Relaxed structures: Fm-3m RbCl(100) on I-42m Zr3GeO8(001)

5 cells of RbCl(100) on 4 of Zr3GeO8(001), with [031] along [100]; the film is strained by −3.3% and −3.3% in the plane and +0.7% along its normal. The learned potential PET-MAD placed the film on the substrate, for up to three pairs of terminations. DFT then relaxed up to 6 Å on each side of the interface, with the rest of the substrate held and the rest of the film rigid, and the same atoms of each slab alone.

The interface (30 Cl, 16 Ge, 128 O, 30 Rb and 48 Zr atoms), relaxed in r2SCAN+rVV10:
252
Lattice="10.0177 0 0 0 10.0177 0 0 0 53.76" pbc="T T F"
O 1.334 1.342 7.104
O 6.343 1.342 7.104
O 3.663 3.671 7.103
O 8.671 3.671 7.103
O 1.334 6.351 7.104
O 6.343 6.351 7.104
O 3.663 8.68 7.103
O 8.671 8.68 7.103
Ge 2.499 2.505 7.81
Ge 7.508 2.505 7.81
Ge 2.499 7.514 7.81
Ge 7.508 7.514 7.81
Zr 5.003 0.002 8.04
Zr 10.012 0.002 8.04
Zr 5.003 5.011 8.04
Zr 10.012 5.011 8.04
O 3.58 1.425 8.771
O 8.589 1.425 8.771
O 1.418 3.585 8.772
O 6.427 3.585 8.772
O 3.58 6.434 8.771
O 8.589 6.434 8.771
O 1.418 8.594 8.772
O 6.427 8.594 8.772
O 0.961 0.966 9.706
O 5.97 0.966 9.706
O 4.038 4.044 9.705
O 9.047 4.044 9.705
O 0.961 5.975 9.706
O 5.97 5.975 9.706
O 4.038 9.053 9.705
O 9.047 9.053 9.705
Zr 2.501 0.003 10.596
Zr 7.51 0.003 10.596
Zr 5.007 2.507 10.596
Zr 10.016 2.507 10.596
Zr 2.501 5.012 10.596
Zr 7.51 5.012 10.596
Zr 5.007 7.516 10.596
Zr 10.016 7.516 10.596
O 3.478 1.532 11.526
O 8.487 1.532 11.526
O 1.53 3.48 11.525
O 6.539 3.48 11.525
O 3.478 6.541 11.526
O 8.487 6.541 11.526
O 1.53 8.489 11.525
O 6.539 8.489 11.525
O 1.069 1.069 12.288
O 6.078 1.069 12.288
O 3.94 3.94 12.288
O 8.949 3.94 12.288
O 1.069 6.078 12.288
O 6.078 6.078 12.288
O 3.94 8.949 12.288
O 8.949 8.949 12.288
Ge 0 0 13.225
Ge 5.009 0 13.225
Zr 2.504 2.504 13.225
Zr 7.513 2.504 13.225
Ge 0 5.009 13.225
Ge 5.009 5.009 13.225
Zr 2.504 7.513 13.225
Zr 7.513 7.513 13.225
O 3.94 1.069 14.162
O 8.949 1.069 14.162
O 1.069 3.94 14.162
O 6.078 3.94 14.162
O 3.94 6.078 14.162
O 8.949 6.078 14.162
O 1.069 8.949 14.162
O 6.078 8.949 14.162
O 1.519 1.519 14.887
O 6.528 1.519 14.887
O 3.49 3.49 14.887
O 8.499 3.49 14.887
O 1.519 6.528 14.887
O 6.528 6.528 14.887
O 3.49 8.499 14.887
O 8.499 8.499 14.887
Zr 2.504 0 15.839
Zr 7.513 0 15.839
Zr 0 2.504 15.839
Zr 5.009 2.504 15.839
Zr 2.504 5.009 15.839
Zr 7.513 5.009 15.839
Zr 0 7.513 15.839
Zr 5.009 7.513 15.839
O 4.023 0.986 16.791
O 9.032 0.986 16.791
O 0.986 4.023 16.791
O 5.994 4.023 16.791
O 4.023 5.994 16.791
O 9.032 5.994 16.791
O 0.986 9.032 16.791
O 5.994 9.032 16.791
O 1.435 1.435 17.516
O 6.444 1.435 17.516
O 3.573 3.573 17.516
O 8.582 3.573 17.516
O 1.435 6.444 17.516
O 6.444 6.444 17.516
O 3.573 8.582 17.516
O 8.582 8.582 17.516
Zr 0 0 18.453
Zr 5.009 0 18.453
Ge 2.504 2.504 18.453
Ge 7.513 2.504 18.453
Zr 0 5.009 18.453
Zr 5.009 5.009 18.453
Ge 2.504 7.513 18.453
Ge 7.513 7.513 18.453
O 3.573 1.435 19.39
O 8.582 1.435 19.39
O 1.435 3.573 19.39
O 6.444 3.573 19.39
O 3.573 6.444 19.39
O 8.582 6.444 19.39
O 1.435 8.582 19.39
O 6.444 8.582 19.39
O 0.986 0.986 20.114
O 5.994 0.986 20.114
O 4.023 4.023 20.114
O 9.032 4.023 20.114
O 0.986 5.994 20.114
O 5.994 5.994 20.114
O 4.023 9.032 20.114
O 9.032 9.032 20.114
Zr 2.504 0 21.066
Zr 7.513 0 21.066
Zr 0 2.504 21.066
Zr 5.009 2.504 21.066
Zr 2.504 5.009 21.066
Zr 7.513 5.009 21.066
Zr 0 7.513 21.066
Zr 5.009 7.513 21.066
O 3.497 1.516 22.019
O 8.497 1.515 22.004
O 1.527 3.477 22.014
O 6.524 3.498 22.011
O 3.483 6.526 22.023
O 8.483 6.546 21.987
O 1.522 8.499 22.026
O 6.517 8.509 22.01
O 6.073 1.103 22.746
O 8.948 3.912 22.718
O 1.107 1.049 22.758
O 3.92 3.94 22.758
O 1.066 6.086 22.768
O 6.078 6.107 22.769
O 3.946 8.928 22.78
O 8.929 8.942 22.755
Ge 9.992 5.003 23.64
Zr 2.525 2.483 23.702
Zr 7.515 2.488 23.684
Ge 4.986 5.032 23.655
Zr 2.484 7.519 23.737
Zr 7.5 7.543 23.702
Ge 0.019 9.991 23.655
Ge 5.035 10.013 23.664
O 9.003 1.1 24.536
O 8.841 6.04 24.494
O 3.959 1.048 24.594
O 1.049 3.928 24.57
O 6.063 3.948 24.557
O 3.938 6.103 24.604
O 1.012 8.881 24.601
O 6.198 9.043 24.561
O 8.507 3.499 25.342
O 1.585 1.444 25.427
O 3.479 3.514 25.412
O 3.531 8.49 25.436
O 6.548 1.533 25.457
O 1.438 6.536 25.454
O 6.49 6.587 25.472
O 8.508 8.525 25.468
Zr 9.911 2.327 26.197
Zr 7.707 5.146 26.207
Zr 5.188 2.768 26.28
Zr 2.225 4.847 26.291
Zr 2.83 0.173 26.37
Zr 4.802 7.254 26.394
Zr 0.117 7.767 26.423
Zr 7.323 9.867 26.392
O 8.69 1.193 27.22
O 6.274 4.155 27.242
O 9.139 6.108 27.169
O 5.771 8.84 27.22
O 4.128 1.403 27.303
O 1.027 3.595 27.275
O 3.584 5.917 27.301
O 1.486 8.99 27.294
Cl 8.623 8.675 28.627
Rb 9.703 1.907 29.974
Rb 3.744 3.881 29.955
Rb 7.787 5.74 30.007
Rb 1.806 7.851 30.031
Rb 5.579 9.924 29.95
Cl 4.863 6.909 30.114
Cl 2.594 0.85 30.209
Cl 6.716 2.771 30.287
Cl 0.771 4.925 30.343
Cl 5.738 9.854 33.344
Rb 2.726 0.869 33.413
Cl 9.707 1.807 33.355
Cl 3.72 3.865 33.388
Cl 7.724 5.892 33.354
Rb 4.693 6.861 33.374
Cl 1.672 7.88 33.361
Rb 6.713 2.869 33.45
Rb 0.709 4.828 33.473
Rb 8.709 8.861 33.496
Cl 2.704 0.851 36.706
Rb 9.716 1.853 36.706
Cl 6.711 2.855 36.706
Rb 3.706 3.857 36.706
Cl 0.7 4.859 36.706
Rb 7.713 5.86 36.706
Cl 4.707 6.862 36.706
Rb 1.702 7.864 36.706
Cl 8.715 8.866 36.706
Rb 5.709 9.867 36.706
Rb 2.704 0.851 40.004
Cl 9.716 1.853 40.004
Rb 6.711 2.855 40.004
Cl 3.706 3.857 40.004
Rb 0.7 4.859 40.004
Cl 7.713 5.86 40.004
Rb 4.707 6.862 40.004
Cl 1.702 7.864 40.004
Rb 8.715 8.866 40.004
Cl 5.709 9.867 40.004
Cl 2.712 0.857 43.318
Rb 9.727 1.858 43.307
Cl 6.719 2.86 43.318
Rb 3.716 3.862 43.307
Cl 0.709 4.864 43.318
Rb 7.723 5.865 43.307
Cl 4.716 6.867 43.318
Rb 1.712 7.869 43.307
Cl 8.723 8.871 43.318
Rb 5.72 9.872 43.307
Rb 2.707 0.852 46.587
Cl 9.718 1.854 46.59
Rb 6.714 2.855 46.587
Cl 3.708 3.858 46.59
Rb 0.703 4.859 46.587
Cl 7.715 5.861 46.59
Rb 4.71 6.862 46.587
Cl 1.704 7.865 46.59
Rb 8.717 8.866 46.587
Cl 5.711 9.868 46.59

The strained slab of Fm-3m RbCl(100) alone (30 Cl and 30 Rb atoms), relaxed in r2SCAN+rVV10:
60
Lattice="10.0177 0 0 0 10.0177 0 0 0 30.24" pbc="T T F"
Cl 2.691 0.845 6.901
Rb 9.704 1.847 6.901
Cl 6.698 2.85 6.888
Rb 3.693 3.849 6.89
Cl 0.688 4.851 6.891
Rb 7.702 5.854 6.888
Cl 4.694 6.856 6.883
Rb 1.689 7.859 6.897
Cl 8.7 8.859 6.886
Rb 5.697 9.862 6.884
Rb 2.704 0.852 10.18
Cl 9.712 1.852 10.168
Rb 6.707 2.855 10.168
Cl 3.704 3.858 10.16
Rb 0.698 4.859 10.171
Cl 7.709 5.859 10.158
Rb 4.706 6.862 10.163
Cl 1.699 7.863 10.162
Rb 8.71 8.865 10.169
Cl 5.705 9.868 10.161
Cl 2.689 0.852 13.473
Rb 9.702 1.854 13.473
Cl 6.696 2.856 13.473
Rb 3.691 3.857 13.473
Cl 0.686 4.859 13.473
Rb 7.698 5.861 13.473
Cl 4.693 6.863 13.473
Rb 1.688 7.864 13.473
Cl 8.7 8.866 13.473
Rb 5.695 9.868 13.473
Rb 2.689 0.852 16.772
Cl 9.702 1.854 16.772
Rb 6.696 2.856 16.772
Cl 3.691 3.857 16.772
Rb 0.686 4.859 16.772
Cl 7.698 5.861 16.772
Rb 4.693 6.863 16.772
Cl 1.688 7.864 16.772
Rb 8.7 8.866 16.772
Cl 5.695 9.868 16.772
Cl 2.697 0.857 20.085
Rb 9.712 1.859 20.074
Cl 6.705 2.861 20.085
Rb 3.701 3.862 20.074
Cl 0.694 4.864 20.085
Rb 7.708 5.866 20.074
Cl 4.701 6.868 20.085
Rb 1.698 7.869 20.074
Cl 8.708 8.871 20.085
Rb 5.705 9.873 20.074
Rb 2.692 0.852 23.355
Cl 9.704 1.855 23.357
Rb 6.699 2.856 23.355
Cl 3.693 3.858 23.357
Rb 0.689 4.859 23.355
Cl 7.7 5.862 23.357
Rb 4.696 6.863 23.355
Cl 1.689 7.865 23.357
Rb 8.703 8.866 23.355
Cl 5.697 9.869 23.357

The interface (30 Cl, 16 Ge, 128 O, 30 Rb and 48 Zr atoms), relaxed in r2SCAN+rVV10:
252
Lattice="10.0177 0 0 0 10.0177 0 0 0 53.76" pbc="T T F"
O 1.163 1.177 7.099
O 6.172 1.177 7.099
O 3.839 3.853 7.1
O 8.848 3.853 7.1
O 1.163 6.186 7.099
O 6.172 6.186 7.099
O 3.839 8.861 7.1
O 8.848 8.861 7.1
Zr 2.498 0.009 8.057
Zr 7.507 0.009 8.057
Zr 5.004 2.514 8.058
Zr 10.013 2.514 8.058
Zr 2.498 5.018 8.057
Zr 7.507 5.018 8.057
Zr 5.004 7.523 8.058
Zr 10.013 7.523 8.058
O 3.505 1.508 8.949
O 8.514 1.508 8.949
O 1.502 3.511 8.948
O 6.511 3.511 8.948
O 3.505 6.516 8.949
O 8.514 6.516 8.949
O 1.502 8.52 8.948
O 6.511 8.52 8.948
O 1.074 1.077 9.775
O 6.083 1.077 9.775
O 3.936 3.934 9.775
O 8.945 3.934 9.775
O 1.074 6.085 9.775
O 6.083 6.085 9.775
O 3.936 8.943 9.775
O 8.945 8.943 9.775
Ge 0 0 10.686
Ge 5.009 0 10.686
Zr 2.503 2.506 10.662
Zr 7.512 2.506 10.662
Ge 0 5.009 10.686
Ge 5.009 5.009 10.686
Zr 2.503 7.514 10.662
Zr 7.512 7.514 10.662
O 3.93 1.078 11.598
O 8.939 1.078 11.598
O 1.079 3.932 11.598
O 6.088 3.932 11.598
O 3.93 6.087 11.598
O 8.939 6.087 11.598
O 1.079 8.941 11.598
O 6.088 8.941 11.598
O 1.519 1.519 12.341
O 6.528 1.519 12.341
O 3.49 3.49 12.341
O 8.499 3.49 12.341
O 1.519 6.528 12.341
O 6.528 6.528 12.341
O 3.49 8.499 12.341
O 8.499 8.499 12.341
Zr 2.504 0 13.293
Zr 7.513 0 13.293
Zr 0 2.504 13.293
Zr 5.009 2.504 13.293
Zr 2.504 5.009 13.293
Zr 7.513 5.009 13.293
Zr 0 7.513 13.293
Zr 5.009 7.513 13.293
O 4.023 0.986 14.244
O 9.032 0.986 14.244
O 0.986 4.023 14.244
O 5.994 4.023 14.244
O 4.023 5.994 14.244
O 9.032 5.994 14.244
O 0.986 9.032 14.244
O 5.994 9.032 14.244
O 1.435 1.435 14.969
O 6.444 1.435 14.969
O 3.573 3.573 14.969
O 8.582 3.573 14.969
O 1.435 6.444 14.969
O 6.444 6.444 14.969
O 3.573 8.582 14.969
O 8.582 8.582 14.969
Zr 0 0 15.906
Zr 5.009 0 15.906
Ge 2.504 2.504 15.906
Ge 7.513 2.504 15.906
Zr 0 5.009 15.906
Zr 5.009 5.009 15.906
Ge 2.504 7.513 15.906
Ge 7.513 7.513 15.906
O 3.573 1.435 16.843
O 8.582 1.435 16.843
O 1.435 3.573 16.843
O 6.444 3.573 16.843
O 3.573 6.444 16.843
O 8.582 6.444 16.843
O 1.435 8.582 16.843
O 6.444 8.582 16.843
O 0.986 0.986 17.568
O 5.994 0.986 17.568
O 4.023 4.023 17.568
O 9.032 4.023 17.568
O 0.986 5.994 17.568
O 5.994 5.994 17.568
O 4.023 9.032 17.568
O 9.032 9.032 17.568
Zr 2.504 0 18.52
Zr 7.513 0 18.52
Zr 0 2.504 18.52
Zr 5.009 2.504 18.52
Zr 2.504 5.009 18.52
Zr 7.513 5.009 18.52
Zr 0 7.513 18.52
Zr 5.009 7.513 18.52
O 3.49 1.519 19.471
O 8.499 1.519 19.471
O 1.519 3.49 19.471
O 6.528 3.49 19.471
O 3.49 6.528 19.471
O 8.499 6.528 19.471
O 1.519 8.499 19.471
O 6.528 8.499 19.471
O 1.069 1.069 20.197
O 6.078 1.069 20.197
O 3.94 3.94 20.197
O 8.949 3.94 20.197
O 1.069 6.078 20.197
O 6.078 6.078 20.197
O 3.94 8.949 20.197
O 8.949 8.949 20.197
Ge 0 0 21.133
Ge 5.009 0 21.133
Zr 2.504 2.504 21.133
Zr 7.513 2.504 21.133
Ge 0 5.009 21.133
Ge 5.009 5.009 21.133
Zr 2.504 7.513 21.133
Zr 7.513 7.513 21.133
O 8.956 1.091 22.036
O 1.064 3.92 22.036
O 8.956 6.105 22.032
O 1.064 8.925 22.033
O 3.94 1.06 22.07
O 6.075 3.948 22.069
O 3.939 6.068 22.071
O 6.078 8.957 22.069
O 1.533 1.517 22.821
O 6.531 1.529 22.837
O 3.481 3.481 22.838
O 8.476 3.501 22.819
O 1.53 6.527 22.817
O 6.523 6.543 22.846
O 3.487 8.486 22.846
O 8.481 8.504 22.817
Zr 10.015 2.508 23.725
Zr 0.002 7.516 23.722
Zr 2.546 0.015 23.772
Zr 5.011 2.505 23.758
Zr 2.533 5.026 23.756
Zr 7.449 4.984 23.776
Zr 5.009 7.514 23.791
Zr 7.463 9.985 23.758
O 8.981 0.988 24.605
O 0.955 4.087 24.596
O 8.998 5.993 24.599
O 0.939 9.101 24.591
O 4.032 1.036 24.707
O 5.904 4.04 24.699
O 4.016 6.021 24.714
O 5.92 9.071 24.703
O 1.325 1.529 25.515
O 8.588 3.565 25.516
O 1.364 6.521 25.536
O 8.55 8.591 25.545
O 6.413 1.428 25.61
O 3.501 3.672 25.61
O 6.422 6.37 25.586
O 3.496 8.748 25.583
Zr 9.969 0.04 26.229
Zr 9.978 5.037 26.227
Zr 5.003 0.08 26.43
Zr 4.924 5.007 26.432
Ge 7.529 2.504 26.52
Ge 2.394 2.583 26.514
Ge 7.508 7.468 26.506
Ge 2.415 7.639 26.492
O 8.681 1.34 27.25
O 1.24 3.744 27.247
O 8.715 6.344 27.217
O 1.209 8.754 27.213
O 3.453 1.387 27.259
O 6.464 3.703 27.261
O 3.581 6.581 27.268
O 6.338 8.54 27.271
Cl 5.764 0.736 28.989
Cl 4.128 4.401 28.984
Rb 4.896 7.599 29.733
Rb 0.917 5.643 29.916
Rb 8.867 9.658 29.939
Rb 2.858 1.573 30.038
Rb 7.004 3.642 30.046
Cl 9.942 2.633 30.372
Cl 7.854 6.677 30.379
Cl 1.945 8.594 30.399
Cl 2.911 1.703 33.409
Cl 6.816 3.611 33.402
Rb 3.868 4.703 33.449
Cl 0.896 5.655 33.399
Cl 4.864 7.665 33.363
Cl 8.825 9.686 33.398
Rb 5.853 0.611 33.458
Rb 9.876 2.661 33.489
Rb 7.891 6.642 33.48
Rb 1.833 8.695 33.489
Cl 5.861 0.658 36.734
Rb 2.856 1.659 36.734
Cl 9.868 2.661 36.734
Rb 6.863 3.663 36.734
Cl 3.858 4.665 36.734
Rb 0.852 5.666 36.734
Cl 7.865 6.668 36.734
Rb 4.859 7.67 36.734
Cl 1.854 8.672 36.734
Rb 8.866 9.674 36.734
Rb 5.861 0.658 40.032
Cl 2.856 1.659 40.032
Rb 9.868 2.661 40.032
Cl 6.863 3.663 40.032
Rb 3.858 4.665 40.032
Cl 0.852 5.666 40.032
Rb 7.865 6.668 40.032
Cl 4.859 7.67 40.032
Rb 1.854 8.672 40.032
Cl 8.866 9.674 40.032
Cl 5.869 0.663 43.346
Rb 2.866 1.664 43.335
Cl 9.877 2.666 43.346
Rb 6.873 3.668 43.335
Cl 3.866 4.67 43.346
Rb 0.863 5.671 43.335
Cl 7.873 6.673 43.346
Rb 4.87 7.675 43.335
Cl 1.862 8.677 43.346
Rb 8.877 9.678 43.335
Rb 5.864 0.658 46.615
Cl 2.858 1.66 46.618
Rb 9.871 2.661 46.615
Cl 6.865 3.664 46.618
Rb 3.86 4.665 46.615
Cl 0.854 5.667 46.618
Rb 7.868 6.668 46.615
Cl 4.861 7.671 46.618
Rb 1.857 8.672 46.615
Cl 8.868 9.674 46.618
